Relaxed surfaces of TiHf5Sc2N8 (P4/mmm)

Miller indices refer to the conventional cell with roughly a = 6.3 Å, c = 4.4 Å. A slab's termination, or an adsorbate's site, needn't be the most stable one. Unless it was free, the lattice is the bulk crystal's, which may come from another functional.

A (001) slab (10 Hf, 16 N, 4 Sc and 2 Ti atoms), relaxed in RPBE with the first 16 atoms held:
32
Lattice="6.4133 0 0 0 6.4133 0 0 0 21.7913" pbc="T T F"
N 0 0 9.764
N 3.207 0 9.764
Hf 1.576 1.576 9.764
Hf 4.838 1.576 9.764
N 0 3.207 9.764
N 3.207 3.207 9.764
Hf 1.576 4.838 9.764
Hf 4.838 4.838 9.764
Ti 0 0 12.028
Sc 3.207 0 12.028
N 1.599 1.599 12.028
N 4.815 1.599 12.028
Sc 0 3.207 12.028
Hf 3.207 3.207 12.028
N 1.599 4.815 12.028
N 4.815 4.815 12.028
Sc 3.207 0 7.532
N 1.601 1.601 7.502
N 4.813 1.601 7.502
Sc 0 3.207 7.532
N 1.601 4.813 7.502
N 4.813 4.813 7.502
Hf 3.207 3.207 7.614
Ti 0 0 7.69
Hf 1.597 1.597 14.161
Hf 4.816 1.597 14.161
Hf 1.597 4.816 14.161
Hf 4.816 4.816 14.161
N 0 0 14.335
N 3.207 0 14.37
N 0 3.207 14.37
N 3.207 3.207 14.362

A (001) slab (10 Hf, 16 N, 4 Sc and 2 Ti atoms), relaxed in RPBE with the first 16 atoms held:
32
Lattice="6.4133 0 0 0 6.4133 0 0 0 21.7913" pbc="T T F"
Sc 3.207 0 6.282
N 1.601 1.601 6.252
N 4.813 1.601 6.252
Sc 0 3.207 6.282
N 1.601 4.813 6.252
N 4.813 4.813 6.252
Ti 0 0 6.44
Hf 3.207 3.207 6.364
N 0 0 8.514
N 3.207 0 8.514
Hf 1.576 1.576 8.514
Hf 4.838 1.576 8.514
N 0 3.207 8.514
N 3.207 3.207 8.514
Hf 1.576 4.838 8.514
Hf 4.838 4.838 8.514
Ti 0 0 10.616
Hf 3.207 3.207 10.723
Sc 3.207 0 10.762
N 1.586 1.586 10.823
N 4.827 1.586 10.823
Sc 0 3.207 10.762
N 1.586 4.827 10.823
N 4.827 4.827 10.823
Hf 1.599 1.599 12.921
Hf 4.814 1.599 12.921
Hf 1.599 4.814 12.921
Hf 4.814 4.814 12.921
N 0 0 13.088
N 3.207 0 13.121
N 0 3.207 13.121
N 3.207 3.207 13.097

A (001) slab (10 Hf, 16 N, 4 Sc and 2 Ti atoms), relaxed in RPBE with the first 16 atoms held:
32
Lattice="6.4133 0 0 0 6.4133 0 0 0 21.7913" pbc="T T F"
N 0 0 6.206
N 3.207 0 6.171
N 0 3.207 6.171
N 3.207 3.207 6.179
Hf 1.597 1.597 6.381
Hf 4.816 1.597 6.381
Hf 1.597 4.816 6.381
Hf 4.816 4.816 6.381
Ti 0 0 8.514
Sc 3.207 0 8.514
N 1.599 1.599 8.514
N 4.815 1.599 8.514
Sc 0 3.207 8.514
Hf 3.207 3.207 8.514
N 1.599 4.815 8.514
N 4.815 4.815 8.514
Hf 1.583 1.583 10.732
Hf 4.83 1.583 10.732
Hf 1.583 4.83 10.732
Hf 4.83 4.83 10.732
N 0 0 10.787
N 3.207 0 10.83
N 0 3.207 10.83
N 3.207 3.207 10.84
Ti 0 0 12.831
Hf 3.207 3.207 12.943
Sc 3.207 0 13.007
N 1.598 1.598 13.024
N 4.815 1.598 13.024
Sc 0 3.207 13.007
N 1.598 4.815 13.024
N 4.815 4.815 13.024

A (001) slab with CO added as an adsorbate (1 C, 10 Hf, 16 N, 1 O, 4 Sc and 2 Ti atoms), relaxed in RPBE with the first 16 atoms held:
34
Lattice="6.4133 0 0 0 6.4133 0 0 0 21.7913" pbc="T T F"
N 0 0 6.206
N 3.207 0 6.171
N 0 3.207 6.171
N 3.207 3.207 6.179
Hf 1.597 1.597 6.381
Hf 4.816 1.597 6.381
Hf 1.597 4.816 6.381
Hf 4.816 4.816 6.381
Ti 0 0 8.514
Sc 3.207 0 8.514
N 1.599 1.599 8.514
N 4.815 1.599 8.514
Sc 0 3.207 8.514
Hf 3.207 3.207 8.514
N 1.599 4.815 8.514
N 4.815 4.815 8.514
N 0 0 10.753
N 3.207 0 10.84
Hf 1.566 1.566 10.773
Hf 4.847 1.566 10.773
N 0 3.207 10.84
N 3.207 3.207 10.819
Hf 1.566 4.847 10.773
Hf 4.847 4.847 10.773
Hf 3.206 3.207 12.943
Ti 0.001 0 13.025
Sc 3.206 0 13.05
N 1.627 1.627 13.009
N 4.786 1.627 13.01
Sc 0 3.207 13.05
N 1.627 4.786 13.009
N 4.786 4.787 13.01
C 0.008 0 15.117
O 0.016 0 16.285

A (001) slab with CO added as an adsorbate (1 C, 10 Hf, 16 N, 1 O, 4 Sc and 2 Ti atoms), relaxed in RPBE with the first 16 atoms held:
34
Lattice="6.4133 0 0 0 6.4133 0 0 0 21.7913" pbc="T T F"
Sc 3.207 0 6.282
N 1.601 1.601 6.252
N 4.813 1.601 6.252
Sc 0 3.207 6.282
N 1.601 4.813 6.252
N 4.813 4.813 6.252
Ti 0 0 6.44
Hf 3.207 3.207 6.364
N 0 0 8.514
N 3.207 0 8.514
Hf 1.576 1.576 8.514
Hf 4.838 1.576 8.514
N 0 3.207 8.514
N 3.207 3.207 8.514
Hf 1.576 4.838 8.514
Hf 4.838 4.838 8.514
Ti 0.035 0.035 10.666
Sc 3.184 0.023 10.789
N 1.592 1.592 10.778
N 4.826 1.591 10.829
Sc 0.023 3.184 10.789
Hf 3.178 3.179 10.758
N 1.591 4.827 10.829
N 4.819 4.82 10.795
Hf 4.83 1.598 12.943
Hf 1.597 4.83 12.943
Hf 4.823 4.823 12.898
N 3.241 3.241 13.049
N 6.406 6.406 13.019
Hf 1.62 1.619 13.085
N 6.392 3.242 13.085
N 3.242 6.392 13.086
C 1.701 1.694 15.359
O 1.774 1.761 16.521
